Relaxed crystal structures

YAl2Ge (P4/mmm), relaxed in r2SCAN:
{"group": "P4/mmm", "cell": {"a": 4.156, "c": 4.494}, "sites": [["Y", "1a", 0, 0, 0], ["Ge", "1c", 0.5, 0.5, 0], ["Al", "2e", 0, 0.5, 0.5]]}

YGeB (P-6m2), relaxed in r2SCAN:
{"group": "P-6m2", "cell": {"a": 3.63, "c": 4.159}, "sites": [["Y", "1a", 0, 0, 0], ["B", "1d", "1/3", "2/3", 0.5], ["Ge", "1f", "2/3", "1/3", 0.5]]}

YGeB (I41md), relaxed in r2SCAN:
{"group": "I4_1md", "cell": {"a": 3.887, "c": 12.526}, "sites": [["Y", "4a", 0, 0, 0], ["Ge", "4a", 0, 0, 0.5787], ["B", "4a", 0, 0, 0.4119]]}
